Relaxed surfaces of Mg3InN (Pm-3m)

Miller indices refer to the conventional cell with roughly a = 4.4 Å. A slab's termination, or an adsorbate's site, needn't be the most stable one. Unless it was free, the lattice is the bulk crystal's, which may come from another functional.

A (100) slab (2 In, 6 Mg and 2 N atoms), relaxed in RPBE with the first 5 atoms held:
10
Lattice="4.4464 0 0 0 4.4464 0 0 0 21.0097" pbc="T T F"
In 0 0 5.685
Mg 2.223 2.223 5.969
Mg 2.223 0 8.143
Mg 0 2.223 8.143
N 2.223 2.223 8.143
In 0 0 10.373
Mg 2.223 2.223 10.356
Mg 2.223 0 12.549
Mg 0 2.223 12.549
N 2.223 2.223 12.559

A (100) slab with H added as an adsorbate (1 H, 4 In, 12 Mg and 4 N atoms), relaxed in RPBE with the first 10 atoms held:
21
Lattice="4.4464 4.4464 0 -4.4464 4.4464 0 0 0 21.0097" pbc="T T F"
In 0 0 5.685
In 0 4.446 5.685
Mg -2.223 2.223 5.969
Mg 2.223 2.223 5.969
N -2.223 2.223 8.143
Mg 0 2.223 8.143
N 2.223 2.223 8.143
Mg -2.223 4.446 8.143
Mg 2.223 4.446 8.143
Mg 0 6.67 8.143
Mg 2.223 2.223 10.258
Mg -2.223 2.223 10.377
In 0 0 10.485
In 0 4.446 10.485
N -2.223 2.223 12.641
Mg -0.041 2.223 12.621
Mg -2.223 4.406 12.621
Mg 2.223 4.487 12.621
Mg 0.041 6.67 12.621
N 2.223 2.223 13.132
H 2.223 2.223 14.174

A (100) slab with H added as an adsorbate (1 H, 4 In, 12 Mg and 4 N atoms), relaxed in RPBE with the first 10 atoms held:
21
Lattice="4.4464 4.4464 0 -4.4464 4.4464 0 0 0 21.0097" pbc="T T F"
In 0 0 5.685
In 0 4.446 5.685
Mg -2.223 2.223 5.969
Mg 2.223 2.223 5.969
N -2.223 2.223 8.143
Mg 0 2.223 8.143
N 2.223 2.223 8.143
Mg -2.223 4.446 8.143
Mg 2.223 4.446 8.143
Mg 0 6.67 8.143
In 0 0 10.218
Mg -2.223 2.223 10.408
Mg 2.223 2.223 10.408
In 0 4.446 10.427
N -2.223 2.223 12.599
N 2.223 2.223 12.599
Mg 0 2.159 12.655
Mg -2.287 4.446 12.655
Mg 2.287 4.446 12.655
Mg 0 6.734 12.655
H 0 0 13.296

A (100) slab (4 In, 12 Mg and 4 N atoms), relaxed in RPBE with the first 10 atoms held:
20
Lattice="4.4464 4.4464 0 -4.4464 4.4464 0 0 0 21.0097" pbc="T T F"
In 0 0 5.685
In 0 4.446 5.685
Mg -2.223 2.223 5.969
Mg 2.223 2.223 5.969
N -2.223 2.223 8.143
Mg 0 2.223 8.143
N 2.223 2.223 8.143
Mg -2.223 4.446 8.143
Mg 2.223 4.446 8.143
Mg 0 6.67 8.143
In 0 0 10.365
Mg -2.223 2.223 10.351
Mg 2.223 2.223 10.351
In 0 4.446 10.365
Mg 0 2.223 12.536
Mg -2.223 4.446 12.536
Mg 2.223 4.447 12.536
Mg 0 6.67 12.536
N -2.223 2.223 12.554
N 2.223 2.223 12.555

A (100) slab with OH added as an adsorbate (1 H, 4 In, 12 Mg, 4 N and 1 O atoms), relaxed in RPBE with the first 10 atoms held:
22
Lattice="4.4464 4.4464 0 -4.4464 4.4464 0 0 0 21.0097" pbc="T T F"
In 0 0 5.685
In 0 4.446 5.685
Mg -2.223 2.223 5.969
Mg 2.223 2.223 5.969
N -2.223 2.223 8.143
Mg 0 2.223 8.143
N 2.223 2.223 8.143
Mg -2.223 4.446 8.143
Mg 2.223 4.446 8.143
Mg 0 6.67 8.143
In 0 4.447 10.198
In 0 0 10.424
Mg -2.223 2.223 10.415
Mg 2.223 2.223 10.415
N -2.222 2.223 12.602
N -2.222 6.668 12.602
Mg 0 2.314 12.669
Mg -2.133 4.446 12.667
Mg 2.13 4.446 12.67
Mg 0 6.578 12.668
O 0.003 4.443 13.503
H 0.002 4.443 14.48

A (100) slab (4 In, 12 Mg and 4 N atoms), relaxed in r2SCAN+rVV10 with the first 10 atoms held:
20
Lattice="4.3488 0 0 0 4.3488 0 0 0 29.5609" pbc="T T F"
In 0 0 11.519
Mg 2.174 2.174 11.519
Mg 2.174 0 13.693
Mg 0 2.174 13.693
N 2.174 2.174 13.693
In 0 0 15.868
Mg 2.174 2.174 15.868
Mg 2.174 0 18.042
Mg 0 2.174 18.042
N 2.174 2.174 18.042
In 0 0 7.024
Mg 2.174 2.174 7.206
N 2.174 2.174 9.327
Mg 2.174 0 9.358
Mg 0 2.174 9.358
Mg 2.174 2.174 20.198
In 0 0 20.268
Mg 2.174 0 22.374
Mg 0 2.174 22.374
N 2.174 2.174 22.386

A (311) slab (16 In, 48 Mg and 16 N atoms), relaxed in r2SCAN+rVV10:
80
Lattice="10.6524 0 0 -3.5508 11.7767 0 0 0 24.8298" pbc="T T F"
In 1.725 0.506 7.629
In -0.157 6.357 7.624
Mg 6.95 0.783 7.821
Mg 4.435 9.086 7.835
Mg -0.933 9.389 7.841
Mg 0.868 3.415 7.853
Mg 6.024 3.406 7.933
Mg 5.123 6.385 7.928
N 4.334 10.95 8.379
N 5.258 1.592 8.609
N 3.463 7.457 8.586
In 8.812 2.854 8.755
In 7.133 8.414 8.799
Mg 6.19 11.506 9.039
Mg 3.489 2.605 9.14
Mg 0.769 11.579 9.14
Mg 2.583 5.63 9.159
Mg 1.715 8.423 9.176
Mg 8.003 5.638 9.272
N 1.77 3.739 9.737
N 0.046 9.64 9.693
Mg 0.814 1.846 10.419
In 5.343 4.825 10.381
Mg -1.852 10.686 10.406
In 3.529 10.7 10.428
Mg 6.126 1.891 10.53
Mg -0.024 4.808 10.464
Mg 4.389 7.701 10.523
Mg -0.913 7.765 10.459
N 6.997 11.75 11.076
N -1.776 5.896 11.201
Mg 2.668 4.003 11.714
Mg 0.924 9.915 11.73
In 3.466 1.024 11.766
Mg 8.852 1.079 11.768
Mg 7.989 4.015 11.755
In 1.728 6.951 11.78
Mg 7.102 6.965 11.761
Mg 6.203 9.887 11.768
N 7.093 2.161 12.413
N 5.335 8.01 12.417
Mg 0.852 0.255 13.1
Mg 6.225 0.284 13.062
In 0.048 3.22 13.05
Mg 5.325 3.206 13.069
Mg -0.892 6.168 13.115
Mg 4.439 6.156 13.074
In -1.691 9.147 13.063
Mg 3.576 9.091 13.062
N 3.551 4.275 13.629
N 1.88 10.198 13.753
Mg 8.039 2.47 14.306
Mg 6.302 8.28 14.299
Mg 2.688 2.406 14.371
In 7.085 5.346 14.449
Mg 1.8 5.363 14.365
Mg 0.962 8.325 14.411
In 5.348 11.248 14.402
Mg 0.076 11.261 14.424
N 1.729 0.531 15.137
N 0.006 6.431 15.093
Mg 4.425 4.533 15.558
Mg 0.061 1.748 15.654
Mg -0.807 4.541 15.671
Mg -1.714 7.565 15.69
Mg -2.545 10.369 15.689
Mg 2.687 10.442 15.791
In 5.295 1.757 16.031
In 3.615 7.316 16.075
N 8.965 2.713 16.244
N 7.17 8.579 16.221
N 4.543 10.997 16.45
Mg 7.305 3.785 16.901
Mg 6.404 6.764 16.897
Mg 2.709 0.782 16.988
Mg 7.993 1.085 16.995
Mg 0.908 6.755 16.976
Mg 5.478 9.388 17.008
In 1.932 3.814 17.206
In 0.05 9.665 17.201

A (111) slab (12 In, 36 Mg and 12 N atoms), relaxed in r2SCAN+rVV10:
60
Lattice="6.1502 0 0 0 10.6524 0 0 0 29.4048" pbc="T T F"
In 3.075 8.695 7.959
In 0 3.626 8.089
Mg 0 8.734 8.341
Mg 1.611 0.914 8.404
Mg 4.539 0.914 8.404
Mg 1.478 6.235 8.42
Mg 4.673 6.235 8.42
Mg 3.075 3.495 8.456
N 0 10.597 8.973
N 3.075 1.743 9.715
N 0 7.119 9.734
Mg 0 5.316 10.936
In 3.075 5.335 10.855
Mg 3.075 0.016 10.997
Mg 1.555 2.707 10.955
Mg 4.595 2.707 10.955
Mg 1.561 7.944 10.95
Mg 4.59 7.944 10.95
In 0 10.647 11.078
N 0 3.545 12.193
N 3.075 8.884 12.178
Mg 1.537 4.443 13.447
Mg 4.613 4.443 13.447
In 0 7.107 13.448
Mg 3.075 7.092 13.441
Mg 0 1.787 13.468
In 3.075 1.778 13.456
Mg 1.542 9.757 13.466
Mg 4.608 9.757 13.466
N 0 0.004 14.722
N 3.075 5.323 14.683
In 0 3.548 15.949
Mg 3.075 3.539 15.937
Mg 1.533 6.222 15.938
Mg 4.618 6.222 15.938
Mg 1.538 0.884 15.958
Mg 4.612 0.884 15.958
Mg 0 8.887 15.964
In 3.075 8.871 15.956
N 3.075 1.781 17.211
N 0 7.095 17.226
In 3.075 5.332 18.327
Mg 1.52 2.619 18.449
Mg 4.63 2.619 18.449
Mg 0 5.31 18.408
Mg 3.075 0.01 18.469
Mg 1.514 8.035 18.455
Mg 4.636 8.035 18.455
In 0 10.643 18.55
N 0 3.583 19.689
N 3.075 8.859 19.671
N 3.075 5.382 20.432
Mg 0 1.832 20.949
Mg 1.464 4.412 21.001
Mg 4.686 4.412 21.001
Mg 1.597 9.743 20.985
Mg 4.553 9.743 20.985
Mg 3.075 7.244 21.063
In 3.075 1.7 21.316
In 0 7.284 21.446

A (221) slab (16 In, 48 Mg and 16 N atoms), relaxed in r2SCAN+rVV10:
80
Lattice="6.1502 0 0 0 18.4506 0 0 0 25.9369" pbc="T T F"
In 3.782 2.858 7.513
Mg 4.757 5.589 7.464
Mg 1.413 14.649 7.456
In 0.144 12.046 7.572
Mg 0.628 3.47 7.88
Mg 3.206 12.422 7.911
N 5.835 1.749 8.261
Mg 1.446 0.579 8.485
Mg 4.525 0.256 8.57
Mg 1.519 9.717 8.744
Mg 4.714 9.724 8.653
N 0.062 5.176 8.847
N 2.961 14.276 8.772
In 3.097 7.287 9.053
In 6.09 16.395 9.133
Mg 3.003 16.301 9.334
Mg 0.072 7.178 9.462
N 2.949 18.423 9.912
Mg 4.653 13.885 9.974
N 6.134 9.204 10.133
Mg 1.612 4.838 10.196
Mg 1.494 13.797 10.193
Mg 4.626 4.752 10.254
In 6.033 2.094 10.568
Mg 2.966 2.087 10.755
In 3.041 11.26 10.765
Mg 6.109 11.275 10.834
Mg 1.456 17.925 11.405
Mg 4.53 17.904 11.437
N 3.032 4.196 11.623
Mg 1.51 8.684 11.585
Mg 4.576 8.685 11.561
N 6.081 13.327 11.552
In 3.011 15.38 12.248
Mg 6.091 15.389 12.186
Mg 3.045 6.205 12.372
In 6.097 6.199 12.395
Mg 1.467 3.603 12.948
Mg 4.529 12.817 12.923
N 6.104 17.405 12.906
Mg 4.542 3.572 12.989
N 3.029 8.221 13.031
Mg 1.454 12.808 13.014
In 3.022 0.976 13.542
Mg 6.12 0.97 13.565
In 6.086 10.246 13.689
Mg 3.016 10.237 13.751
N 6.107 2.98 14.313
N 3.006 12.299 14.385
Mg 1.5 16.941 14.376
Mg 4.585 16.941 14.352
Mg 1.455 7.721 14.5
Mg 4.531 7.701 14.532
Mg 3.034 14.351 15.103
Mg 6.042 5.088 15.182
In 6.116 14.365 15.172
In 2.958 5.082 15.369
Mg 4.687 2.337 15.741
Mg 1.55 2.424 15.683
Mg 4.569 11.828 15.744
N 3.059 16.422 15.804
N 6.024 7.203 16.024
Mg 1.578 11.741 15.963
Mg 3.147 18.448 16.475
Mg 6.078 9.324 16.603
In 3.015 9.231 16.804
In 0.022 18.339 16.884
N 3.137 1.999 17.09
N 6.036 11.35 17.165
Mg 4.594 15.908 17.193
Mg 1.639 15.902 17.284
Mg 1.45 6.919 17.367
Mg 4.521 6.596 17.451
N 2.76 5.426 17.676
Mg 0.131 13.204 18.025
Mg 3.703 3.705 18.057
In 0.707 4.317 18.424
In 3.219 13.58 18.365
Mg 1.682 1.586 18.473
Mg 4.488 10.977 18.481

A (111) slab (6 In, 18 Mg and 6 N atoms), relaxed in r2SCAN+rVV10 with the first 10 atoms held:
30
Lattice="6.1502 0 0 3.0751 5.3262 0 0 0 28.1494" pbc="T T F"
In 0 0 12.192
Mg 3.075 0 12.192
Mg 1.538 2.663 12.192
Mg 4.613 2.663 12.192
N 3.075 1.775 13.447
Mg 1.538 0.888 14.702
Mg 4.613 0.888 14.702
Mg 3.075 3.551 14.702
In 6.15 3.551 14.702
N 0 0 15.958
In 6.15 3.551 6.812
Mg 1.503 0.868 7.217
Mg 4.647 0.868 7.217
Mg 3.075 3.591 7.217
N 0 0 8.44
In 3.075 1.775 9.659
Mg 6.15 1.792 9.697
Mg 4.627 4.43 9.697
Mg 7.674 4.43 9.697
N 6.15 3.551 10.962
In 3.075 1.775 17.143
Mg 6.15 1.776 17.204
Mg 4.613 4.438 17.204
Mg 7.687 4.438 17.204
N 6.15 3.551 18.436
N 3.075 1.775 19.257
Mg 4.709 2.719 19.825
Mg 7.591 2.719 19.825
Mg 6.15 5.215 19.825
In 0 0 20.178

A (211) slab (6 In, 18 Mg and 6 N atoms), relaxed in r2SCAN+rVV10 with the first 13 atoms held:
30
Lattice="6.1502 0 0 0 7.5324 0 0 0 24.9924" pbc="T T F"
Mg 0 0 10.721
In 3.075 0 10.721
N 3.075 3.766 10.721
Mg 1.538 2.511 11.609
Mg 4.613 2.511 11.609
N 0 1.255 12.496
In 0 5.022 12.496
Mg 3.075 5.022 12.496
Mg 1.538 0 13.384
Mg 4.613 0 13.384
Mg 0 2.511 14.272
In 3.075 2.511 14.272
N 3.075 6.277 14.272
In 3.075 5.179 7.024
Mg 0 4.99 7.281
Mg 1.486 7.456 8.122
Mg 4.664 7.456 8.122
In 0 2.412 8.649
Mg 3.075 2.611 8.941
N 0 6.232 9.008
Mg 1.512 4.984 9.88
Mg 4.638 4.984 9.88
Mg 1.439 5.172 15.178
Mg 4.711 5.172 15.178
N 0 3.805 15.947
Mg 3.075 0.064 16.107
N 3.075 2.102 16.4
In 0 7.497 16.47
Mg 1.323 2.627 16.982
Mg 4.827 2.627 16.982

A (311) slab (8 In, 24 Mg and 8 N atoms), relaxed in r2SCAN+rVV10 with the first 15 atoms held:
40
Lattice="6.1502 0 0 3.0751 10.1989 0 0 0 24.1742" pbc="T T F"
N 3.075 2.782 10.448
Mg 1.538 1.391 11.104
Mg 4.613 1.391 11.104
In 3.075 6.49 11.104
Mg 6.15 6.49 11.104
N 0 0 11.759
Mg 3.075 3.709 12.415
In 6.15 3.709 12.415
Mg 4.613 8.808 12.415
Mg 7.688 8.808 12.415
N 6.15 7.417 13.071
In 3.075 0.927 13.726
Mg 6.15 0.927 13.726
Mg 4.613 6.027 13.726
Mg 7.688 6.027 13.726
In 3.075 4.57 6.978
Mg 6.15 4.604 7.217
Mg 4.512 9.561 7.275
Mg 7.788 9.561 7.275
N 3.075 8.257 7.968
In 6.15 1.814 8.106
Mg 3.075 1.89 8.527
Mg 4.564 6.887 8.506
Mg 7.736 6.887 8.506
N 6.15 5.576 9.107
In 6.15 9.308 9.687
Mg 1.53 4.157 9.794
Mg 4.62 4.157 9.794
Mg 3.075 9.242 9.869
N 3.075 4.562 14.448
Mg 1.449 3.297 15.005
Mg 4.701 3.297 15.005
Mg 6.15 8.295 15.075
In 3.075 8.263 15.371
N 6.15 1.901 15.638
N 3.075 0.021 15.742
Mg 3.075 5.545 16.319
Mg 1.335 0.534 16.394
Mg 4.816 0.534 16.394
In 6.15 5.568 16.58

A (211) slab (6 In, 18 Mg and 6 N atoms), relaxed in r2SCAN+rVV10 with the first 10 atoms held:
30
Lattice="6.1502 0 0 0 7.5324 0 0 0 24.1047" pbc="T T F"
N 0 1.255 10.721
In 0 5.022 10.721
Mg 3.075 5.022 10.721
Mg 1.538 0 11.609
Mg 4.613 0 11.609
Mg 0 2.511 12.496
In 3.075 2.511 12.496
N 3.075 6.277 12.496
Mg 1.538 5.022 13.384
Mg 4.613 5.022 13.384
In 0 2.573 6.993
Mg 3.075 2.478 7.23
Mg 1.662 4.991 7.966
Mg 4.488 4.991 7.966
In 3.075 7.515 8.565
N 0 5.761 8.675
Mg 0 0.201 8.865
N 3.075 3.752 8.959
Mg 1.584 2.473 9.869
Mg 4.566 2.473 9.869
Mg 3.075 0.026 14.183
In 0 0.053 14.33
N 0 3.787 14.287
Mg 1.614 2.622 15.154
Mg 4.536 2.622 15.154
N 3.075 1.292 15.884
Mg 0 5.079 15.978
In 3.075 5.095 16.449
Mg 1.636 0.145 16.806
Mg 4.514 0.145 16.806

A (221) slab (8 In, 24 Mg and 8 N atoms), relaxed in r2SCAN+rVV10 with the first 15 atoms held:
40
Lattice="6.1502 0 0 3.0751 9.2253 0 0 0 25.2121" pbc="T T F"
N 3.075 0 10.794
Mg 1.538 4.613 10.794
Mg 4.613 4.613 10.794
Mg 3.075 2.05 11.519
In 6.15 2.05 11.519
N 3.075 4.1 12.244
Mg 4.613 8.713 12.244
Mg 7.688 8.713 12.244
Mg 3.075 6.15 12.968
In 6.15 6.15 12.968
Mg 1.538 3.588 13.693
Mg 4.613 3.588 13.693
N 3.075 8.2 13.693
In 3.075 1.025 14.418
Mg 6.15 1.025 14.418
In 6.15 8.148 7.034
Mg 3.075 8.643 7.111
Mg 4.655 5.664 7.919
Mg 7.645 5.664 7.919
N 6.15 1.036 8.261
In 3.075 3.147 8.343
Mg 6.15 3.018 8.584
Mg 1.63 0.559 9.327
Mg 4.52 0.559 9.327
N 6.15 5.082 9.317
In 3.075 7.193 9.931
Mg 6.15 7.175 10.115
Mg 4.587 7.632 15.12
Mg 7.713 7.632 15.12
N 6.15 3.029 15.151
Mg 6.15 5.115 15.794
In 3.075 5.052 16.093
N 3.075 1.533 16.49
N 6.15 7.144 16.559
Mg 1.437 2.604 16.676
Mg 4.713 2.604 16.676
Mg 6.15 9.081 17.519
Mg 4.601 6.671 17.898
Mg 7.699 6.671 17.898
In 3.075 9.159 17.868

A (310) slab (16 In, 48 Mg and 16 N atoms), relaxed in r2SCAN+rVV10:
80
Lattice="8.6977 0 0 0 13.7522 0 0 0 25.3418" pbc="T T F"
Mg 2.174 7.07 7.234
Mg 2.174 0.372 7.259
In 4.496 5.373 7.648
In 8.55 5.373 7.648
N 2.174 12.192 7.905
Mg 4.459 12.278 7.864
Mg 8.588 12.278 7.864
N 6.523 12.043 8.046
Mg 2.174 3.526 8.588
Mg 6.523 3.475 8.609
Mg 2.174 10.228 8.587
Mg 6.523 10.141 8.669
In 4.379 1.47 8.795
In 8.668 1.47 8.795
N 2.174 8.14 9.013
Mg 4.38 8.156 9.235
Mg 8.667 8.156 9.235
N 6.523 8.215 9.379
Mg 6.523 13.089 9.817
Mg 6.523 6.191 9.893
Mg 2.174 12.942 9.927
Mg 2.174 6.186 10.014
N 2.174 4.131 10.634
Mg 4.351 4.125 10.613
N 6.523 4.144 10.641
Mg 8.696 4.125 10.613
In 0.032 10.893 10.609
In 4.317 10.893 10.609
Mg 2.174 2.05 11.202
Mg 6.523 2.062 11.193
Mg 2.174 8.931 11.407
Mg 6.523 8.903 11.414
N 6.523 0.021 11.844
N 2.174 0.021 11.879
Mg 4.35 -0.001 11.854
Mg 8.697 -0.001 11.854
In 0.021 6.885 11.997
In 4.328 6.885 11.997
Mg 6.523 11.679 12.609
Mg 2.174 4.77 12.689
Mg 6.523 4.857 12.652
Mg 2.174 11.7 12.733
In 4.369 2.741 13.345
In 8.677 2.741 13.345
Mg 0.001 9.628 13.488
N 2.174 9.605 13.498
Mg 4.348 9.628 13.488
N 6.523 9.606 13.463
Mg 2.174 0.723 13.928
Mg 6.523 0.696 13.935
Mg 2.174 7.565 14.149
Mg 6.523 7.576 14.14
Mg 0.002 5.502 14.729
N 2.174 5.483 14.701
Mg 4.347 5.502 14.729
N 6.523 5.496 14.708
In 4.381 12.486 14.733
In 8.666 12.486 14.733
Mg 6.523 3.44 15.328
Mg 2.174 3.436 15.448
Mg 6.523 10.437 15.415
Mg 2.174 10.29 15.525
N 2.174 1.411 15.963
Mg 0.031 1.47 16.107
Mg 4.318 1.47 16.107
N 6.523 1.487 16.329
In 0.03 8.157 16.547
In 4.319 8.157 16.547
Mg 2.174 6.152 16.733
Mg 2.174 13.238 16.673
Mg 6.523 6.1 16.754
Mg 6.523 13.151 16.755
N 2.174 11.336 17.295
N 6.523 11.187 17.436
Mg 0.11 11.1 17.477
Mg 4.239 11.1 17.477
In 0.147 4.254 17.694
In 4.201 4.254 17.694
Mg 6.523 2.556 18.108
Mg 6.523 9.255 18.083

A (210) slab (12 In, 36 Mg and 12 N atoms), relaxed in r2SCAN+rVV10:
60
Lattice="8.6977 0 0 0 9.7243 0 0 0 26.0092" pbc="T T F"
In 8.671 5.237 7.097
Mg 2.182 0.742 7.337
Mg 8.582 8.668 8.094
Mg 2.298 3.884 8.202
Mg 6.397 3.866 8.239
N 2.177 8.654 8.227
Mg 4.453 8.719 8.184
N 6.514 8.544 8.402
In 8.656 2.035 8.682
In 4.376 1.936 8.819
Mg 6.588 6.689 9.138
Mg 2.101 6.767 9.052
Mg 6.555 0.092 9.994
N 6.491 4.846 10.146
N 2.218 4.868 10.085
Mg 2.156 9.65 10.116
Mg 0.011 4.797 10.152
Mg 4.347 4.844 10.202
Mg 2.192 2.895 11.022
Mg 6.513 2.908 11.047
In 0.003 7.721 11.068
In 4.346 7.736 11.065
Mg 4.347 0.969 11.94
Mg 0.006 0.979 11.96
N 2.166 0.975 11.976
N 6.535 0.977 11.98
Mg 2.178 5.823 12.065
Mg 6.526 5.828 12.089
In 0.004 3.889 12.996
In 4.353 3.89 13.013
Mg 6.527 8.74 12.967
Mg 2.178 8.764 13.042
Mg 2.177 1.951 13.92
Mg 6.527 1.957 13.944
N 2.186 6.803 14.029
Mg 4.355 6.8 14.049
N 6.515 6.804 14.033
Mg 8.696 6.811 14.069
In 8.695 0.043 14.945
In 4.352 0.058 14.941
Mg 2.164 4.871 14.962
Mg 6.541 4.885 14.987
Mg 8.696 2.935 15.807
N 2.142 2.933 15.863
N 6.567 2.911 15.924
Mg 4.359 2.983 15.857
Mg 6.505 7.854 15.893
Mg 2.206 7.688 16.015
Mg 2.24 1.09 16.871
Mg 6.45 1.013 16.958
In 0.028 5.844 17.19
In 4.307 5.744 17.327
N 2.166 8.96 17.607
Mg 2.049 3.913 17.77
Mg 6.647 3.895 17.807
Mg 0.104 8.785 17.825
N 6.526 8.85 17.782
Mg 4.234 8.836 17.915
Mg 6.531 7.037 18.672
In 4.322 2.543 18.912

A (110) slab (5 In, 15 Mg and 5 N atoms), relaxed in r2SCAN+rVV10:
25
Lattice="4.3488 0 0 0 6.1502 0 0 0 29.7155" pbc="T T F"
Mg 2.174 1.46 7.409
In 0 2.999 8.517
N 2.174 0.036 8.84
Mg 0 6.054 8.78
Mg 2.174 4.537 10.111
Mg 2.174 1.52 10.344
Mg 0 3.128 11.743
In 0 0.047 11.812
N 2.174 3.132 11.756
Mg 2.174 1.591 13.334
Mg 2.174 4.664 13.287
Mg 0 0.03 14.858
N 2.174 0.018 14.858
In 0 3.121 14.858
Mg 2.174 1.591 16.382
Mg 2.174 4.664 16.428
In 0 0.047 17.903
Mg 0 3.128 17.972
N 2.174 3.132 17.959
Mg 2.174 1.52 19.372
Mg 2.174 4.537 19.604
N 2.174 0.036 20.875
Mg 0 6.054 20.935
In 0 2.999 21.199
Mg 2.174 1.46 22.306
